Relaxed structures: P4mm BaTiO3(110) on Pmc21 ScAlN2(010) [wurtzite (10-10)]

3 cells of BaTiO3(110) on 4 of ScAlN2(010), with [1-11] along [100]; the film is strained by +0.4% and −4.1% in the plane and +1.7% along its normal. The learned potential PET-MAD placed the film on the substrate, for up to three pairs of terminations. DFT then relaxed up to 6 Å on each side of the interface, with the rest of the substrate held and the rest of the film rigid, and the same atoms of each slab alone.

The interface (32 Al, 21 Ba, 64 N, 63 O, 32 Sc and 21 Ti atoms), relaxed in r2SCAN+rVV10:
233
Lattice="6.6435 0 0 0 9.8678 0 0 0 56" pbc="T T F"
N 3.315 2.862 6.68
N 6.637 2.862 6.68
Sc 3.316 4.903 6.655
Sc 6.638 4.903 6.655
N 3.315 7.796 6.68
N 6.637 7.796 6.68
Sc 3.316 9.837 6.655
Sc 6.638 9.837 6.655
Al 1.654 2.433 7.517
Al 4.976 2.433 7.517
Al 1.654 7.367 7.517
Al 4.976 7.367 7.517
N 1.654 0.511 7.662
N 4.976 0.511 7.662
N 1.654 5.445 7.662
N 4.976 5.445 7.662
N 1.655 2.97 9.332
N 4.977 2.97 9.332
N 1.655 7.904 9.332
N 4.977 7.904 9.332
Al 1.656 4.844 9.451
Al 4.978 4.844 9.451
Al 1.656 9.778 9.451
Al 4.978 9.778 9.451
N 3.317 0.309 10.357
N 6.639 0.309 10.357
Sc 3.318 2.473 10.404
Sc 6.64 2.473 10.404
N 3.317 5.243 10.357
N 6.639 5.243 10.357
Sc 3.318 7.407 10.404
Sc 6.64 7.407 10.404
Sc 0 0.003 12.473
Sc 3.322 0.003 12.473
N 0 2.775 12.521
N 3.322 2.775 12.521
Sc 0 4.937 12.473
Sc 3.322 4.937 12.473
N 0 7.709 12.521
N 3.322 7.709 12.521
Al 1.661 2.375 13.448
Al 4.983 2.375 13.448
Al 1.661 7.309 13.448
Al 4.983 7.309 13.448
N 1.661 0.497 13.567
N 4.983 0.497 13.567
N 1.661 5.431 13.567
N 4.983 5.431 13.567
N 1.661 2.964 15.219
N 4.983 2.964 15.219
N 1.661 7.898 15.219
N 4.983 7.898 15.219
Al 1.661 4.842 15.338
Al 4.983 4.842 15.338
Al 1.661 9.776 15.338
Al 4.983 9.776 15.338
N 0 0.308 16.265
N 3.322 0.308 16.265
Sc 0 2.47 16.313
Sc 3.322 2.47 16.313
N 0 5.242 16.265
N 3.322 5.242 16.265
Sc 0 7.404 16.313
Sc 3.322 7.404 16.313
Sc 0 0.003 18.389
Sc 3.322 0.003 18.389
N 0 2.775 18.436
N 3.322 2.775 18.436
Sc 0 4.937 18.389
Sc 3.322 4.937 18.389
N 0 7.709 18.436
N 3.322 7.709 18.436
Al 1.661 2.375 19.364
Al 4.983 2.375 19.364
Al 1.661 7.309 19.364
Al 4.983 7.309 19.364
N 1.661 0.497 19.482
N 4.983 0.497 19.482
N 1.661 5.431 19.482
N 4.983 5.431 19.482
N 1.661 2.964 21.135
N 4.983 2.964 21.135
N 1.661 7.898 21.135
N 4.983 7.898 21.135
Al 1.661 4.842 21.254
Al 4.983 4.842 21.254
Al 1.661 9.776 21.254
Al 4.983 9.776 21.254
N 0 0.308 22.181
N 3.322 0.308 22.181
Sc 0 2.47 22.229
Sc 3.322 2.47 22.229
N 0 5.242 22.181
N 3.322 5.242 22.181
Sc 0 7.404 22.229
Sc 3.322 7.404 22.229
Sc 3.322 0.004 24.307
N 3.342 2.788 24.337
N 6.625 2.801 24.338
Sc 3.328 4.946 24.326
Sc 6.638 4.947 24.319
N 6.618 7.688 24.324
Sc 6.607 9.855 24.274
N 3.322 7.701 24.35
Al 1.663 2.402 25.197
Al 1.637 7.286 25.218
N 1.617 0.523 25.308
Al 4.984 2.393 25.303
Al 4.984 7.289 25.296
N 4.987 0.51 25.398
N 1.658 5.42 25.428
N 4.987 5.406 25.443
N 1.568 7.912 26.949
N 1.709 2.995 26.953
N 5.002 2.944 27.126
N 5.006 7.902 27.057
Al 1.583 9.792 27.063
Al 4.97 9.792 27.191
Al 1.708 4.892 27.268
Al 4.977 4.854 27.265
N 3.215 0.316 27.899
Sc 0.142 2.458 28.031
Sc 3.24 7.529 28.045
Sc 3.271 2.331 28.107
N 6.636 0.326 28.166
N 6.626 5.257 28.234
N 3.369 5.351 28.152
Sc 0.039 7.41 28.154
O 1.705 2.525 29.699
O 1.698 7.247 29.695
O 4.074 8.573 29.827
Ba 1.79 9.771 30.475
O 4.069 1.669 30.732
Ba 4.12 6.179 30.792
O 6.261 8.016 31.033
Ti 5.034 9.433 31.004
Ti 2.772 3.008 31.127
Ba 6.216 3.157 31.098
O 1.854 4.789 31.132
Ti 0.922 6.426 31.087
O 6.293 0.703 32.343
O 4.042 3.949 32.401
O 6.221 5.55 32.37
O 1.84 2.257 32.458
O 1.874 7.228 32.456
O 4.045 8.958 32.477
Ti 0.67 1.286 33.812
O 6.252 3.139 33.819
Ti 5.143 4.675 33.823
O 4.046 6.444 33.846
Ba 6.264 7.988 33.822
Ba 4.03 1.431 33.856
Ba 1.828 4.724 33.896
Ti 2.946 7.957 33.867
O 1.812 9.698 33.87
O 6.246 0.645 35.227
O 4.061 3.957 35.239
O 1.838 2.301 35.297
O 6.271 5.598 35.274
O 1.847 7.241 35.252
O 4.05 8.875 35.29
O 4.059 1.495 36.692
Ti 2.886 2.999 36.693
Ba 6.242 3.068 36.692
O 1.844 4.784 36.692
Ti 0.672 6.289 36.693
Ba 4.027 6.357 36.692
O 6.273 8.073 36.692
Ba 1.813 9.646 36.692
Ti 5.101 9.578 36.693
O 6.278 0.666 38.144
O 1.851 2.312 38.102
O 4.064 3.955 38.144
O 6.28 5.601 38.102
O 1.849 7.245 38.144
O 4.066 8.89 38.102
Ti 0.672 1.355 39.553
Ba 4.027 1.423 39.552
O 6.273 3.139 39.552
Ti 5.101 4.644 39.553
Ba 1.813 4.713 39.552
O 4.059 6.428 39.552
Ti 2.886 7.933 39.553
Ba 6.242 8.002 39.552
O 1.844 9.718 39.552
O 6.28 0.667 40.962
O 1.849 2.311 41.004
O 4.066 3.956 40.962
O 6.278 5.6 41.004
O 1.851 7.245 40.962
O 4.064 8.889 41.004
O 4.059 1.495 42.412
Ti 2.886 2.999 42.413
Ba 6.242 3.068 42.412
O 1.844 4.784 42.412
Ti 0.672 6.289 42.413
Ba 4.027 6.357 42.412
O 6.273 8.073 42.412
Ba 1.813 9.646 42.412
Ti 5.101 9.578 42.413
O 1.851 2.312 43.822
O 6.28 5.601 43.822
O 4.066 8.89 43.822
O 6.278 0.666 43.864
O 4.064 3.955 43.864
O 1.849 7.245 43.864
Ba 4.045 1.423 45.233
Ba 1.83 4.713 45.233
Ba 6.259 8.002 45.233
Ti 0.678 1.334 45.292
O 6.26 3.142 45.283
Ti 5.107 4.623 45.292
O 4.045 6.431 45.283
Ti 2.892 7.912 45.292
O 1.831 9.72 45.283
O 1.862 2.323 46.622
O 6.291 5.612 46.622
O 4.077 8.902 46.622
O 6.34 0.727 46.757
O 4.125 4.016 46.757
O 1.911 7.305 46.757
Ti 2.8 2.945 48.027
Ti 0.586 6.234 48.027
Ti 5.015 9.523 48.027
O 4.15 1.548 48.125
O 1.936 4.837 48.125
O 6.365 8.126 48.125
Ba 6.251 3.129 48.293
Ba 4.037 6.418 48.293
Ba 1.822 9.707 48.293
O 1.803 2.301 49.313
O 6.232 5.591 49.313
O 4.017 8.88 49.313

The strained slab of P4mm BaTiO3(110) alone (21 Ba, 63 O and 21 Ti atoms), relaxed in r2SCAN+rVV10:
105
Lattice="6.6435 0 0 0 9.8678 0 0 0 33.6" pbc="T T F"
O 1.781 2.283 7.05
O 6.21 5.572 7.05
O 3.995 8.861 7.05
Ba 6.24 3.121 8.082
Ba 4.026 6.41 8.081
Ba 1.811 9.699 8.081
O 4.137 1.534 8.23
O 1.923 4.823 8.23
O 6.351 8.113 8.23
Ti 2.787 2.937 8.318
Ti 0.572 6.227 8.318
Ti 5.001 9.516 8.318
O 6.332 0.717 9.595
O 4.117 4.006 9.595
O 1.903 7.295 9.595
O 1.857 2.316 9.734
O 6.286 5.605 9.734
O 4.072 8.894 9.734
Ti 0.67 1.325 11.067
Ba 4.036 1.417 11.108
O 6.255 3.135 11.069
Ti 5.099 4.614 11.067
Ba 1.822 4.707 11.108
O 4.04 6.424 11.069
Ti 2.885 7.903 11.067
Ba 6.251 7.996 11.108
O 1.826 9.713 11.069
O 6.259 0.644 12.471
O 1.833 2.296 12.546
O 4.044 3.933 12.471
O 6.262 5.585 12.546
O 1.83 7.223 12.471
O 4.048 8.874 12.546
O 4.048 1.48 13.939
Ti 2.876 2.985 13.94
Ba 6.231 3.054 13.939
O 1.833 4.77 13.939
Ti 0.661 6.274 13.94
Ba 4.017 6.343 13.939
O 6.262 8.059 13.939
Ba 1.802 9.632 13.939
Ti 5.09 9.564 13.94
O 1.841 2.297 15.349
O 6.269 5.587 15.349
O 4.055 8.876 15.349
O 6.268 0.652 15.391
O 4.053 3.941 15.391
O 1.839 7.231 15.391
Ti 0.661 1.341 16.8
Ba 4.017 1.409 16.799
O 6.262 3.125 16.799
Ti 5.09 4.63 16.8
Ba 1.802 4.698 16.799
O 4.048 6.414 16.799
Ti 2.876 7.919 16.8
Ba 6.231 7.987 16.799
O 1.833 9.704 16.799
O 6.269 0.653 18.209
O 4.055 3.942 18.209
O 1.841 7.231 18.209
O 1.839 2.297 18.251
O 6.268 5.586 18.251
O 4.053 8.875 18.251
O 4.048 1.48 19.659
Ti 2.876 2.985 19.66
Ba 6.231 3.054 19.659
O 1.833 4.77 19.659
Ti 0.661 6.274 19.66
Ba 4.017 6.343 19.659
O 6.262 8.059 19.659
Ba 1.802 9.632 19.659
Ti 5.09 9.564 19.66
O 6.268 0.652 21.111
O 1.841 2.297 21.069
O 4.053 3.941 21.111
O 6.269 5.587 21.069
O 1.839 7.231 21.111
O 4.055 8.876 21.069
Ti 0.667 1.32 22.539
Ba 4.034 1.409 22.48
O 6.249 3.128 22.53
Ti 5.096 4.609 22.539
Ba 1.819 4.698 22.48
O 4.035 6.417 22.53
Ti 2.882 7.898 22.539
Ba 6.248 7.987 22.48
O 1.82 9.706 22.53
O 1.851 2.309 23.869
O 6.28 5.598 23.869
O 4.066 8.887 23.869
O 6.329 0.713 24.004
O 4.114 4.002 24.004
O 1.9 7.291 24.004
Ti 2.79 2.931 25.274
Ti 0.575 6.22 25.274
Ti 5.004 9.509 25.274
O 4.14 1.534 25.372
O 1.925 4.823 25.372
O 6.354 8.112 25.372
Ba 6.24 3.114 25.54
Ba 4.026 6.404 25.54
Ba 1.812 9.693 25.54
O 1.792 2.287 26.56
O 6.221 5.577 26.56
O 4.006 8.866 26.56
